Relaxed point defects in ZnTiN2 (Pna21)

Each is one defect in a periodic cell, named by the atoms that it adds and removes. Nearby atoms may have rearranged, and its site needn't be the most stable one. Unless it was free, the lattice is the bulk crystal's, which may come from another functional.

One Ti vacancy (N32Ti15Zn16), relaxed in r2SCAN:
63
Lattice="-5.6533 -6.5249 5.1885 5.6533 -6.5249 5.1885 5.6533 6.5249 5.1885" pbc="T T T"
N 0.533 -2.382 2.118
Zn 2.364 0.809 2.546
Ti 2.397 -2.448 2.632
Ti -0.491 -0.879 2.839
N 2.529 -2.575 4.542
N -3.178 -5.61 4.621
N 2.202 -5.642 4.668
N -0.495 -4.14 4.655
N 2.465 0.905 4.651
N -0.428 -0.834 4.863
Ti 0.379 -5.711 5.225
Ti 3.289 -4.227 5.209
Ti -2.399 -4.112 5.182
Zn 0.592 -2.578 5.203
Zn 3.316 -0.811 5.232
Ti 3.34 2.48 5.203
N 3.256 -4.047 7.093
Ti -0.434 -0.755 7.121
N 6.03 0.754 7.086
N 3.25 2.535 7.109
N 0.497 -8.905 7.24
N -2.304 -7.42 7.248
N 3.367 -7.379 7.241
N 0.371 -5.769 7.163
N -2.432 -3.988 7.156
N 6.15 -2.411 7.229
N 0.557 -2.385 7.278
N 3.338 -0.899 7.253
Ti 2.361 -8.955 7.743
Ti -0.478 -7.352 7.796
N 6.041 -5.855 7.815
Zn 2.327 -5.727 7.782
Zn 5.171 -4.09 7.776
Zn -0.506 -4.035 7.795
Ti 2.382 -2.447 7.803
Ti 8.025 -2.436 7.817
Ti 5.168 -0.819 7.793
Zn 7.937 0.821 7.787
Zn 5.141 2.437 7.829
Zn 2.293 0.827 7.862
N -0.807 -11.74 9.4
N 2.397 -9.016 9.648
N -0.407 -7.277 9.726
N 2.422 -2.5 9.733
N 8.101 -2.465 9.739
N 5.234 -0.762 9.692
N 2.306 -5.614 9.827
N -0.462 -4.082 9.835
N 5.125 -4.032 9.842
Ti 6.209 -5.629 10.075
Zn 3.212 -7.325 10.358
Ti 0.461 -5.681 10.362
Ti 3.323 -4.067 10.397
Zn 6.154 -2.404 10.388
Zn 3.256 -0.757 10.391
Zn 8.973 -0.779 10.414
Zn 0.701 -8.686 10.499
Zn 0.659 -2.663 10.57
N 6.192 -5.706 12.043
N 3.247 -4.024 12.322
N 3.276 -7.373 12.412
Zn 5.264 -4.126 12.813
N 4.878 -6.432 14.424
